Relaxed structures from a DFT study of these cases:
- MoO2Cl2 adsorbed on a full inhibitor layer of CF3COOH (bound by CF3COOH → C2O2F3* + ½ H2; 5.6 per nm²) on bare TiN(100)
- the reaction MoO2Cl2 → MoO2Cl* + Cl* at a full inhibitor layer of CF3COOH (bound by CF3COOH → C2O2F3* + ½ H2; 5.6 per nm²) on bare TiN(100)
- the reaction [C2F3O2]* + MoO2Cl2 → Cl* + [C2F3O2]MoO2Cl* at a full inhibitor layer of CF3COOH (bound by CF3COOH → C2O2F3* + ½ H2; 5.6 per nm²) on bare TiN(100)
- MoO2Cl2 adsorbed on a full inhibitor layer of CF3COOH (bound by CF3COOH → C2O2F3* + ½ H2; 5.6 per nm²), less one molecule per cell, on bare TiN(100)
- the reaction [C2F3O2]* + MoO2Cl2 → Cl* + [C2F3O2]MoO2Cl* at a full inhibitor layer of CF3COOH (bound by CF3COOH → C2O2F3* + ½ H2; 5.6 per nm²), less one molecule per cell, on bare TiN(100)

They can include metastable forms and reference structures, such as a clean host or a free molecule. Learned potentials proposed many of the starting structures, and made any amorphous part.

A slab (C18Cl2F27MoN80O20Ti80, net moment 1 μB), relaxed in r2SCAN+rVV10 with the first 80 atoms held:
228
Lattice="13.3585 0 0 0 13.3585 0 0 0 27.5" pbc="T T F"
N 0 0 6
N 6.679 0 6
Ti 4.676 0.668 6
Ti 11.355 0.668 6
N 2.672 1.336 6
N 9.351 1.336 6
Ti 0.668 2.004 6
Ti 7.347 2.004 6
N 5.343 2.672 6
N 12.023 2.672 6
Ti 3.34 3.34 6
Ti 10.019 3.34 6
N 1.336 4.008 6
N 8.015 4.008 6
Ti 6.011 4.676 6
Ti 12.691 4.676 6
N 4.008 5.343 6
N 10.687 5.343 6
Ti 2.004 6.011 6
Ti 8.683 6.011 6
N 0 6.679 6
N 6.679 6.679 6
Ti 4.676 7.347 6
Ti 11.355 7.347 6
N 2.672 8.015 6
N 9.351 8.015 6
Ti 0.668 8.683 6
Ti 7.347 8.683 6
N 5.343 9.351 6
N 12.023 9.351 6
Ti 3.34 10.019 6
Ti 10.019 10.019 6
N 1.336 10.687 6
N 8.015 10.687 6
Ti 6.011 11.355 6
Ti 12.691 11.355 6
N 4.008 12.023 6
N 10.687 12.023 6
Ti 2.004 12.691 6
Ti 8.683 12.691 6
Ti 0 0 8.112
Ti 6.679 0 8.112
N 4.676 0.668 8.112
N 11.355 0.668 8.112
Ti 2.672 1.336 8.112
Ti 9.351 1.336 8.112
N 0.668 2.004 8.112
N 7.347 2.004 8.112
Ti 5.343 2.672 8.112
Ti 12.023 2.672 8.112
N 3.34 3.34 8.112
N 10.019 3.34 8.112
Ti 1.336 4.008 8.112
Ti 8.015 4.008 8.112
N 6.011 4.676 8.112
N 12.691 4.676 8.112
Ti 4.008 5.343 8.112
Ti 10.687 5.343 8.112
N 2.004 6.011 8.112
N 8.683 6.011 8.112
Ti 0 6.679 8.112
Ti 6.679 6.679 8.112
N 4.676 7.347 8.112
N 11.355 7.347 8.112
Ti 2.672 8.015 8.112
Ti 9.351 8.015 8.112
N 0.668 8.683 8.112
N 7.347 8.683 8.112
Ti 5.343 9.351 8.112
Ti 12.023 9.351 8.112
N 3.34 10.019 8.112
N 10.019 10.019 8.112
Ti 1.336 10.687 8.112
Ti 8.015 10.687 8.112
N 6.011 11.355 8.112
N 12.691 11.355 8.112
Ti 4.008 12.023 8.112
Ti 10.687 12.023 8.112
N 2.004 12.691 8.112
N 8.683 12.691 8.112
N -0.001 0.005 10.247
Ti 4.685 0.673 10.23
Ti 11.348 0.669 10.229
Ti 0.677 2.019 10.228
Ti 7.347 1.999 10.229
Ti 3.321 3.341 10.233
Ti 10.028 3.346 10.232
Ti 6.01 4.672 10.222
Ti 12.7 4.669 10.248
Ti 2.001 5.999 10.241
Ti 8.681 6.007 10.215
N 6.675 6.68 10.246
Ti 4.662 7.346 10.228
Ti 11.357 7.343 10.226
N 9.351 8.014 10.241
Ti 0.672 8.678 10.228
Ti 7.346 8.686 10.214
N 12.023 9.35 10.246
Ti 3.348 10.018 10.221
Ti 10.015 10.021 10.214
N 1.338 10.685 10.241
N 8.014 10.691 10.247
Ti 6.009 11.352 10.225
Ti 12.691 11.355 10.211
N 4.009 12.024 10.249
Ti 2.003 12.69 10.216
Ti 8.685 12.697 10.227
N 2.676 1.333 10.259
N 9.351 1.341 10.263
N 5.339 2.673 10.264
N 12.025 2.67 10.262
N 1.334 4.01 10.268
N 8.016 4.004 10.25
N 4.006 5.341 10.257
N 10.692 5.344 10.268
N 0.001 6.676 10.25
N 2.669 8.013 10.268
N 5.345 9.347 10.259
N 10.687 12.023 10.254
N 6.681 13.356 10.264
N 4.701 0.675 12.302
N 11.332 0.65 12.3
N 0.692 2.001 12.285
N 7.323 1.992 12.302
N 3.316 3.325 12.294
N 10.044 3.355 12.304
N 6.033 4.685 12.285
N 12.676 4.674 12.345
N 2.012 6.018 12.333
N 8.66 6.006 12.282
Ti 0.005 6.678 12.319
Ti 6.688 6.671 12.342
N 4.651 7.337 12.299
N 11.365 7.363 12.287
Ti 9.348 8.028 12.339
N 0.653 8.682 12.293
N 7.367 8.694 12.279
Ti 12.02 9.354 12.343
N 3.364 10.03 12.286
N 10 10.011 12.281
Ti 1.326 10.691 12.337
Ti 8.016 10.684 12.35
N 5.994 11.339 12.297
N 12.711 11.364 12.279
Ti 4.006 12.011 12.35
N 1.986 12.679 12.279
N 8.707 12.702 12.298
Ti 0.001 13.341 12.335
Ti 2.676 1.316 12.369
Ti 9.348 1.344 12.381
Ti 5.352 2.677 12.374
Ti 12.024 2.661 12.361
Ti 8.017 4.01 12.352
Ti 3.998 5.354 12.362
Ti 10.669 5.364 12.389
Ti 2.668 8.045 12.392
Ti 5.36 9.336 12.377
Ti 10.689 12.021 12.363
Ti 6.682 13.345 12.384
Ti 1.343 3.985 12.566
O 6.541 6.942 14.348
O 1.487 10.464 14.348
O 13.274 0.246 14.377
O 2.865 0.97 14.408
O 9.156 1.702 14.412
O 12.233 2.247 14.395
O 5.158 3.015 14.401
O 8.14 3.714 14.363
O 1.246 4.036 14.415
O 4.161 5.038 14.381
O 10.401 5.747 14.409
O 9.463 7.79 14.355
O 2.573 8.494 14.424
O 5.54 8.959 14.416
O 11.884 9.667 14.357
O 7.905 10.974 14.355
O 10.891 11.69 14.396
O 3.876 12.312 14.368
O 6.889 12.984 14.429
C 12.814 1.273 14.923
C 8.599 2.698 14.937
C 4.605 4.006 14.939
Cl 0.055 6.816 14.877
C 9.924 6.777 14.937
C 5.99 7.908 14.931
C 2.084 9.528 14.935
C 11.42 10.684 14.926
C 7.449 11.986 14.943
C 3.443 13.346 14.934
Mo 0.267 4.704 15.864
O 12.02 4.374 16.121
C 3.76 0.101 16.443
C 13.039 1.383 16.45
C 8.392 2.639 16.467
C 4.358 3.91 16.463
C 9.93 6.863 16.485
C 5.776 7.721 16.452
C 2.252 9.705 16.463
C 11.475 10.655 16.47
C 7.702 11.999 16.471
F 4.812 0.919 16.56
F 3.251 3.158 16.638
F 7.467 1.707 16.724
F 0.574 2.444 16.667
F 4.475 7.502 16.659
F 8.864 12.643 16.684
F 3.547 9.823 16.752
F 7.966 3.799 16.945
F 6.457 6.669 16.905
F 11.127 7.319 16.887
F 8.998 7.712 16.91
F 12.483 9.898 16.895
F 10.336 10.133 16.931
F 1.635 10.808 16.887
F 7.811 10.763 16.94
F 0.238 0.315 16.961
F 4.13 5.096 16.999
F 9.722 5.68 17.044
F 11.615 11.882 16.969
F 4.077 12.287 16.97
F 2.744 0.613 17.132
F 11.938 1.674 17.105
F 9.517 2.302 17.092
F 5.367 3.344 17.103
F 1.758 8.653 17.116
F 6.143 8.8 17.136
F 6.742 12.617 17.141
Cl 1.21 5.448 17.781

A slab (C18Cl2F27MoN80O20Ti80), relaxed in r2SCAN+rVV10 with the first 80 atoms held:
228
Lattice="13.3585 0 0 0 13.3585 0 0 0 27.5" pbc="T T F"
N 0 0 6
N 6.679 0 6
Ti 4.676 0.668 6
Ti 11.355 0.668 6
N 2.672 1.336 6
N 9.351 1.336 6
Ti 0.668 2.004 6
Ti 7.347 2.004 6
N 5.343 2.672 6
N 12.023 2.672 6
Ti 3.34 3.34 6
Ti 10.019 3.34 6
N 1.336 4.008 6
N 8.015 4.008 6
Ti 6.011 4.676 6
Ti 12.691 4.676 6
N 4.008 5.343 6
N 10.687 5.343 6
Ti 2.004 6.011 6
Ti 8.683 6.011 6
N 0 6.679 6
N 6.679 6.679 6
Ti 4.676 7.347 6
Ti 11.355 7.347 6
N 2.672 8.015 6
N 9.351 8.015 6
Ti 0.668 8.683 6
Ti 7.347 8.683 6
N 5.343 9.351 6
N 12.023 9.351 6
Ti 3.34 10.019 6
Ti 10.019 10.019 6
N 1.336 10.687 6
N 8.015 10.687 6
Ti 6.011 11.355 6
Ti 12.691 11.355 6
N 4.008 12.023 6
N 10.687 12.023 6
Ti 2.004 12.691 6
Ti 8.683 12.691 6
Ti 0 0 8.112
Ti 6.679 0 8.112
N 4.676 0.668 8.112
N 11.355 0.668 8.112
Ti 2.672 1.336 8.112
Ti 9.351 1.336 8.112
N 0.668 2.004 8.112
N 7.347 2.004 8.112
Ti 5.343 2.672 8.112
Ti 12.023 2.672 8.112
N 3.34 3.34 8.112
N 10.019 3.34 8.112
Ti 1.336 4.008 8.112
Ti 8.015 4.008 8.112
N 6.011 4.676 8.112
N 12.691 4.676 8.112
Ti 4.008 5.343 8.112
Ti 10.687 5.343 8.112
N 2.004 6.011 8.112
N 8.683 6.011 8.112
Ti 0 6.679 8.112
Ti 6.679 6.679 8.112
N 4.676 7.347 8.112
N 11.355 7.347 8.112
Ti 2.672 8.015 8.112
Ti 9.351 8.015 8.112
N 0.668 8.683 8.112
N 7.347 8.683 8.112
Ti 5.343 9.351 8.112
Ti 12.023 9.351 8.112
N 3.34 10.019 8.112
N 10.019 10.019 8.112
Ti 1.336 10.687 8.112
Ti 8.015 10.687 8.112
N 6.011 11.355 8.112
N 12.691 11.355 8.112
Ti 4.008 12.023 8.112
Ti 10.687 12.023 8.112
N 2.004 12.691 8.112
N 8.683 12.691 8.112
N 0 0.001 10.239
Ti 4.685 0.666 10.225
Ti 11.351 0.671 10.217
N 2.674 1.337 10.246
Ti 0.665 2.009 10.226
Ti 7.346 2.001 10.228
Ti 3.343 3.344 10.228
Ti 10.03 3.342 10.233
Ti 6.019 4.678 10.225
Ti 12.69 4.687 10.247
Ti 1.991 6.02 10.244
Ti 8.676 6.008 10.228
Ti 4.666 7.339 10.23
Ti 11.372 7.344 10.231
N 9.353 8.012 10.248
Ti 0.659 8.666 10.229
Ti 7.342 8.683 10.215
Ti 3.341 10.02 10.23
Ti 10.014 10.015 10.213
N 8.012 10.689 10.241
Ti 6.004 11.356 10.225
Ti 12.697 11.353 10.214
N 10.688 12.022 10.242
Ti 2.006 12.688 10.214
Ti 8.683 12.698 10.217
N 9.351 1.341 10.252
N 5.346 2.671 10.251
N 12.026 2.676 10.271
N 1.335 4.011 10.254
N 8.019 4.004 10.262
N 4.005 5.343 10.266
N 10.685 5.346 10.262
N 0.001 6.676 10.264
N 6.676 6.681 10.259
N 2.669 8.017 10.265
N 5.34 9.349 10.253
N 12.02 9.353 10.257
N 1.336 10.68 10.252
N 4.007 12.024 10.26
N 6.681 13.356 10.263
N 4.701 0.675 12.295
N 11.337 0.656 12.285
Ti 2.664 1.337 12.341
N 0.687 2.005 12.289
N 7.331 1.987 12.302
N 3.33 3.328 12.292
N 10.047 3.35 12.304
Ti 1.345 4.015 12.318
N 6.04 4.683 12.291
N 12.681 4.667 12.343
N 2.025 6.015 12.339
N 8.65 6.006 12.295
N 4.65 7.337 12.301
N 11.357 7.369 12.289
Ti 9.34 8.023 12.342
N 0.64 8.678 12.287
N 7.364 8.695 12.281
N 3.359 10.036 12.299
N 9.996 10.013 12.28
Ti 8.026 10.681 12.334
N 5.989 11.345 12.295
N 12.709 11.363 12.282
Ti 10.684 12.033 12.338
N 1.985 12.678 12.282
N 8.704 12.702 12.285
Ti 0.005 13.345 12.335
Ti 9.352 1.34 12.361
Ti 12.037 2.646 12.399
Ti 5.343 2.659 12.354
Ti 8.013 4 12.375
Ti 4.022 5.333 12.385
Ti 10.678 5.347 12.362
Ti 6.681 6.69 12.372
Ti 2.67 8.009 12.377
Ti 5.342 9.36 12.356
Ti 12.005 9.373 12.365
Ti 1.341 10.692 12.354
Ti 3.999 12.035 12.379
Ti 6.694 13.341 12.385
Ti 13.338 6.706 12.544
O 13.254 0.217 14.344
O 2.824 1.069 14.349
O 7.885 10.926 14.334
O 10.814 11.75 14.347
O 9.216 1.644 14.372
O 12.217 2.211 14.432
O 5.232 2.956 14.377
O 8.205 3.659 14.418
O 4.299 5.005 14.401
O 10.427 5.735 14.369
O 0.023 6.604 14.394
O 6.487 7.037 14.403
O 9.473 7.776 14.384
O 2.473 8.372 14.416
O 5.465 9.046 14.381
O 11.797 9.722 14.41
O 1.45 10.382 14.363
O 3.828 12.413 14.417
O 6.857 12.927 14.436
C 3.378 0.105 14.933
C 12.764 1.207 14.943
C 8.735 2.653 14.948
Cl 1.474 3.968 14.89
C 4.813 3.996 14.941
C 9.972 6.761 14.92
C 5.902 8.01 14.939
C 1.902 9.36 14.935
C 11.282 10.741 14.928
C 7.299 11.863 14.931
Mo 0.012 5.486 15.876
O 12.089 4.463 16.046
C 7.022 11.592 16.43
C 3.582 0.285 16.456
C 12.826 1.101 16.489
C 8.873 2.626 16.489
C 4.994 4.063 16.476
C 10.099 6.785 16.461
C 5.612 7.873 16.452
C 1.631 9.3 16.455
C 11.251 10.821 16.471
F 4.586 7.024 16.591
F 0.405 8.748 16.617
F 5.706 11.418 16.575
F 4.885 0.452 16.691
F 5.974 4.928 16.747
F 10.139 2.906 16.812
F 11.433 7.014 16.759
F 7.641 10.479 16.83
F 0.419 0.244 16.856
F 11.647 0.646 16.929
F 2.936 1.364 16.899
F 12.405 11.355 16.887
F 10.247 11.591 16.885
F 8.58 1.414 16.954
F 5.337 2.887 16.981
F 9.763 5.63 17.003
F 9.397 7.747 17.014
F 5.258 9.022 17.005
F 11.126 9.622 17.027
F 1.616 10.507 16.996
F 13.075 2.269 17.072
F 8.081 3.513 17.075
F 3.871 4.472 17.067
F 6.675 7.399 17.101
F 2.515 8.55 17.092
F 3.159 12.58 17.131
F 7.408 12.594 17.208
Cl 1.091 5.873 17.828

A slab (C18Cl2F27MoN80O20Ti80, net moment 1 μB), relaxed in r2SCAN+rVV10 with the first 80 atoms held:
228
Lattice="13.3585 0 0 0 13.3585 0 0 0 27.5" pbc="T T F"
N 0 0 6
N 6.679 0 6
Ti 4.676 0.668 6
Ti 11.355 0.668 6
N 2.672 1.336 6
N 9.351 1.336 6
Ti 0.668 2.004 6
Ti 7.347 2.004 6
N 5.343 2.672 6
N 12.023 2.672 6
Ti 3.34 3.34 6
Ti 10.019 3.34 6
N 1.336 4.008 6
N 8.015 4.008 6
Ti 6.011 4.676 6
Ti 12.691 4.676 6
N 4.008 5.343 6
N 10.687 5.343 6
Ti 2.004 6.011 6
Ti 8.683 6.011 6
N 0 6.679 6
N 6.679 6.679 6
Ti 4.676 7.347 6
Ti 11.355 7.347 6
N 2.672 8.015 6
N 9.351 8.015 6
Ti 0.668 8.683 6
Ti 7.347 8.683 6
N 5.343 9.351 6
N 12.023 9.351 6
Ti 3.34 10.019 6
Ti 10.019 10.019 6
N 1.336 10.687 6
N 8.015 10.687 6
Ti 6.011 11.355 6
Ti 12.691 11.355 6
N 4.008 12.023 6
N 10.687 12.023 6
Ti 2.004 12.691 6
Ti 8.683 12.691 6
Ti 0 0 8.112
Ti 6.679 0 8.112
N 4.676 0.668 8.112
N 11.355 0.668 8.112
Ti 2.672 1.336 8.112
Ti 9.351 1.336 8.112
N 0.668 2.004 8.112
N 7.347 2.004 8.112
Ti 5.343 2.672 8.112
Ti 12.023 2.672 8.112
N 3.34 3.34 8.112
N 10.019 3.34 8.112
Ti 1.336 4.008 8.112
Ti 8.015 4.008 8.112
N 6.011 4.676 8.112
N 12.691 4.676 8.112
Ti 4.008 5.343 8.112
Ti 10.687 5.343 8.112
N 2.004 6.011 8.112
N 8.683 6.011 8.112
Ti 0 6.679 8.112
Ti 6.679 6.679 8.112
N 4.676 7.347 8.112
N 11.355 7.347 8.112
Ti 2.672 8.015 8.112
Ti 9.351 8.015 8.112
N 0.668 8.683 8.112
N 7.347 8.683 8.112
Ti 5.343 9.351 8.112
Ti 12.023 9.351 8.112
N 3.34 10.019 8.112
N 10.019 10.019 8.112
Ti 1.336 10.687 8.112
Ti 8.015 10.687 8.112
N 6.011 11.355 8.112
N 12.691 11.355 8.112
Ti 4.008 12.023 8.112
Ti 10.687 12.023 8.112
N 2.004 12.691 8.112
N 8.683 12.691 8.112
N 0 0.001 10.239
Ti 4.685 0.666 10.225
Ti 11.351 0.671 10.217
N 2.674 1.337 10.246
Ti 0.665 2.009 10.225
Ti 7.346 2.001 10.228
Ti 3.341 3.344 10.229
Ti 10.031 3.342 10.233
Ti 6.018 4.678 10.226
Ti 12.691 4.687 10.249
Ti 1.993 6.019 10.242
Ti 8.677 6.008 10.228
Ti 4.666 7.339 10.231
Ti 11.371 7.345 10.227
N 9.353 8.012 10.248
Ti 0.659 8.666 10.23
Ti 7.342 8.682 10.215
Ti 3.341 10.02 10.23
Ti 10.015 10.015 10.213
N 8.013 10.689 10.241
Ti 6.004 11.356 10.225
Ti 12.697 11.353 10.214
N 10.688 12.023 10.242
Ti 2.006 12.689 10.213
Ti 8.683 12.698 10.217
N 9.351 1.341 10.252
N 5.345 2.672 10.251
N 12.026 2.676 10.27
N 1.335 4.011 10.25
N 8.019 4.004 10.262
N 4.005 5.343 10.266
N 10.685 5.345 10.259
N 0 6.676 10.269
N 6.676 6.681 10.259
N 2.669 8.017 10.265
N 5.34 9.349 10.253
N 12.02 9.354 10.256
N 1.337 10.68 10.251
N 4.007 12.024 10.26
N 6.681 13.356 10.263
N 4.701 0.675 12.295
N 11.338 0.656 12.285
Ti 2.664 1.337 12.34
N 0.687 2.005 12.289
N 7.331 1.987 12.301
N 3.33 3.328 12.293
N 10.047 3.35 12.304
Ti 1.341 4.015 12.315
N 6.04 4.683 12.291
N 2.017 6.018 12.337
N 8.651 6.006 12.296
N 4.649 7.337 12.302
N 11.364 7.368 12.284
Ti 9.339 8.023 12.339
N 0.64 8.679 12.289
N 7.365 8.695 12.282
N 3.359 10.037 12.299
N 9.996 10.013 12.28
Ti 8.027 10.681 12.334
N 5.989 11.345 12.295
N 12.709 11.363 12.281
Ti 10.684 12.033 12.338
N 1.985 12.678 12.282
N 8.704 12.702 12.285
Ti 0.006 13.345 12.334
Ti 9.351 1.34 12.361
Ti 12.037 2.645 12.397
Ti 5.342 2.659 12.355
Ti 8.013 4.001 12.375
N 12.682 4.67 12.351
Ti 4.022 5.332 12.384
Ti 10.679 5.346 12.358
Ti 6.681 6.69 12.372
Ti 2.669 8.011 12.376
Ti 5.342 9.36 12.356
Ti 12.006 9.373 12.364
Ti 1.341 10.692 12.353
Ti 3.999 12.035 12.378
Ti 6.694 13.341 12.385
Ti 13.34 6.707 12.547
O 13.254 0.215 14.343
O 2.825 1.068 14.349
O 7.887 10.926 14.334
O 10.815 11.751 14.346
O 9.215 1.643 14.371
O 12.222 2.211 14.434
O 5.235 2.956 14.378
O 8.205 3.659 14.418
O 4.301 5.005 14.401
O 10.433 5.732 14.368
O 13.354 6.654 14.408
O 6.488 7.037 14.402
O 9.477 7.773 14.382
O 2.473 8.375 14.417
O 5.467 9.047 14.38
O 11.798 9.722 14.41
O 1.448 10.385 14.363
O 3.83 12.413 14.417
O 6.857 12.927 14.436
C 3.381 0.106 14.932
C 12.768 1.206 14.942
C 8.734 2.651 14.947
Cl 1.488 3.973 14.893
C 4.816 3.997 14.941
C 9.977 6.759 14.918
C 5.904 8.011 14.938
C 1.902 9.363 14.936
C 11.283 10.741 14.927
C 7.3 11.863 14.93
Mo 13.355 5.486 15.856
O 12.083 4.454 16.067
C 7.023 11.589 16.43
C 3.589 0.288 16.455
C 12.835 1.099 16.489
C 8.868 2.622 16.489
C 4.999 4.065 16.475
C 10.106 6.781 16.457
C 5.615 7.874 16.452
C 1.636 9.309 16.457
C 11.255 10.823 16.471
F 4.59 7.024 16.592
F 0.41 8.763 16.628
F 5.707 11.417 16.574
F 4.893 0.455 16.686
F 5.98 4.93 16.745
F 11.444 7.005 16.75
F 10.134 2.894 16.818
F 7.64 10.473 16.826
F 0.427 0.24 16.852
F 11.656 0.647 16.931
F 2.944 1.368 16.898
F 12.409 11.358 16.884
F 10.251 11.593 16.886
F 8.566 1.412 16.951
F 5.341 2.89 16.982
F 9.768 5.628 17.002
F 9.412 7.748 17.014
F 5.26 9.024 17.005
F 11.131 9.625 17.028
F 1.628 10.519 16.994
F 13.089 2.266 17.072
F 8.079 3.512 17.075
F 3.877 4.475 17.068
F 6.679 7.402 17.1
F 2.521 8.559 17.094
F 3.168 12.585 17.134
F 7.411 12.587 17.211
Cl 1.106 5.867 17.792

A slab (C18F27N80O18Ti80), relaxed in r2SCAN+rVV10 with the first 80 atoms held:
223
Lattice="13.3585 0 0 0 13.3585 0 0 0 25" pbc="T T F"
N 0 0 6
N 6.679 0 6
Ti 4.676 0.668 6
Ti 11.355 0.668 6
N 2.672 1.336 6
N 9.351 1.336 6
Ti 0.668 2.004 6
Ti 7.347 2.004 6
N 5.343 2.672 6
N 12.023 2.672 6
Ti 3.34 3.34 6
Ti 10.019 3.34 6
N 1.336 4.008 6
N 8.015 4.008 6
Ti 6.011 4.676 6
Ti 12.691 4.676 6
N 4.008 5.343 6
N 10.687 5.343 6
Ti 2.004 6.011 6
Ti 8.683 6.011 6
N 0 6.679 6
N 6.679 6.679 6
Ti 4.676 7.347 6
Ti 11.355 7.347 6
N 2.672 8.015 6
N 9.351 8.015 6
Ti 0.668 8.683 6
Ti 7.347 8.683 6
N 5.343 9.351 6
N 12.023 9.351 6
Ti 3.34 10.019 6
Ti 10.019 10.019 6
N 1.336 10.687 6
N 8.015 10.687 6
Ti 6.011 11.355 6
Ti 12.691 11.355 6
N 4.008 12.023 6
N 10.687 12.023 6
Ti 2.004 12.691 6
Ti 8.683 12.691 6
Ti 0 0 8.112
Ti 6.679 0 8.112
N 4.676 0.668 8.112
N 11.355 0.668 8.112
Ti 2.672 1.336 8.112
Ti 9.351 1.336 8.112
N 0.668 2.004 8.112
N 7.347 2.004 8.112
Ti 5.343 2.672 8.112
Ti 12.023 2.672 8.112
N 3.34 3.34 8.112
N 10.019 3.34 8.112
Ti 1.336 4.008 8.112
Ti 8.015 4.008 8.112
N 6.011 4.676 8.112
N 12.691 4.676 8.112
Ti 4.008 5.343 8.112
Ti 10.687 5.343 8.112
N 2.004 6.011 8.112
N 8.683 6.011 8.112
Ti 0 6.679 8.112
Ti 6.679 6.679 8.112
N 4.676 7.347 8.112
N 11.355 7.347 8.112
Ti 2.672 8.015 8.112
Ti 9.351 8.015 8.112
N 0.668 8.683 8.112
N 7.347 8.683 8.112
Ti 5.343 9.351 8.112
Ti 12.023 9.351 8.112
N 3.34 10.019 8.112
N 10.019 10.019 8.112
Ti 1.336 10.687 8.112
Ti 8.015 10.687 8.112
N 6.011 11.355 8.112
N 12.691 11.355 8.112
Ti 4.008 12.023 8.112
Ti 10.687 12.023 8.112
N 2.004 12.691 8.112
N 8.683 12.691 8.112
Ti 4.681 0.667 10.229
Ti 11.352 0.676 10.227
Ti 0.669 1.985 10.219
Ti 7.341 2.004 10.23
Ti 3.355 3.327 10.218
Ti 10.024 3.343 10.227
N 1.335 4.006 10.238
Ti 6.012 4.68 10.227
Ti 12.665 4.664 10.226
N 4.011 5.339 10.25
Ti 2.026 6.021 10.218
Ti 8.686 6.005 10.229
N -0.001 6.681 10.237
Ti 4.673 7.344 10.219
Ti 11.341 7.361 10.223
N 2.67 8.018 10.245
Ti 0.665 8.704 10.223
Ti 7.353 8.684 10.224
Ti 3.341 10.015 10.229
Ti 10.017 10.018 10.221
Ti 6.004 11.354 10.225
Ti 12.696 11.36 10.232
Ti 2.002 12.679 10.233
Ti 8.685 12.695 10.222
N 2.674 1.328 10.254
N 9.349 1.341 10.258
N 5.347 2.672 10.259
N 12.025 2.669 10.256
N 8.016 4.006 10.259
N 10.685 5.348 10.259
N 6.681 6.68 10.256
N 9.347 8.014 10.254
N 5.345 9.348 10.257
N 12.021 9.358 10.262
N 1.338 10.687 10.269
N 8.013 10.69 10.253
N 4.006 12.022 10.259
N 10.688 12.025 10.25
N -0.001 13.355 10.259
N 6.68 13.357 10.26
Ti 1.334 4.012 12.222
Ti 0.001 6.679 12.22
N 4.697 0.678 12.298
N 11.334 0.664 12.297
N 0.694 2.015 12.292
N 7.325 1.994 12.303
N 3.313 3.326 12.29
N 10.047 3.356 12.296
N 6.032 4.686 12.301
N 1.993 6.001 12.347
N 8.663 6.002 12.3
N 4.652 7.331 12.285
N 11.381 7.365 12.298
Ti 2.674 7.996 12.346
N 0.641 8.669 12.296
N 7.367 8.694 12.293
N 3.361 10.023 12.306
N 9.996 10.011 12.292
N 5.989 11.342 12.295
N 12.713 11.365 12.303
Ti 10.676 12.034 12.349
N 1.982 12.675 12.305
N 8.703 12.706 12.292
Ti -0.001 -0.001 12.369
Ti 2.674 1.33 12.36
Ti 9.352 1.345 12.368
Ti 5.342 2.681 12.372
Ti 12.033 2.676 12.371
Ti 8.016 4.01 12.369
N 12.702 4.683 12.366
Ti 4 5.341 12.358
Ti 10.698 5.349 12.376
Ti 6.675 6.678 12.365
Ti 9.353 8.011 12.363
Ti 5.34 9.347 12.365
Ti 12.009 9.371 12.381
Ti 1.348 10.661 12.398
Ti 8.015 10.683 12.358
Ti 4.004 12.023 12.371
Ti 6.685 13.355 12.372
O 2.496 8.215 14.346
O 13.216 0.337 14.407
O 2.831 1.015 14.395
O 9.201 1.675 14.396
O 12.236 2.368 14.391
O 5.126 3.004 14.411
O 8.189 3.69 14.383
O 4.109 5.017 14.372
O 10.545 5.705 14.401
O 6.508 7.001 14.386
O 9.499 7.702 14.385
O 5.498 9.016 14.385
O 11.852 9.762 14.428
O 7.864 10.992 14.368
O 10.837 11.772 14.353
O 3.843 12.358 14.388
O 6.863 13.011 14.405
O 1.507 10.235 14.462
C 3.343 0.009 14.943
C 12.769 1.375 14.948
C 8.71 2.692 14.941
C 4.529 3.973 14.933
C 10.013 6.704 14.945
C 6.014 8.014 14.937
C 1.928 9.161 14.95
C 11.42 10.825 14.937
C 7.363 11.992 14.938
C 4.135 3.866 16.422
C 1.647 8.85 16.445
C 11.704 11.061 16.441
C 12.908 1.509 16.483
C 8.795 2.778 16.481
F 2.811 3.629 16.452
C 9.944 6.688 16.489
C 6.111 8.066 16.478
F 0.35 8.496 16.541
C 7.32 11.903 16.481
C 3.409 13.357 16.487
F 13.025 11.209 16.591
F 0.305 2.583 16.749
F 9.799 3.606 16.796
F 7.255 8.69 16.797
F 6.223 11.214 16.826
F 4.686 0.127 16.861
F 8.803 6.085 16.851
F 2.381 7.821 16.86
F 8.392 11.258 16.943
F 11.104 12.169 16.87
F 0.115 0.441 17.025
F 2.711 0.991 17.019
F 9.036 1.599 17.032
F 11.711 1.688 17.039
F 4.768 2.878 17.038
F 7.661 3.271 16.983
F 10.974 6.025 17.008
F 6.139 6.851 17.007
F 9.939 7.92 16.981
F 5.09 8.741 17.001
F 2.943 12.2 16.956
F 7.264 13.099 17.046
F 4.363 5.001 17.074
F 1.874 9.884 17.238
F 11.305 10.039 17.188
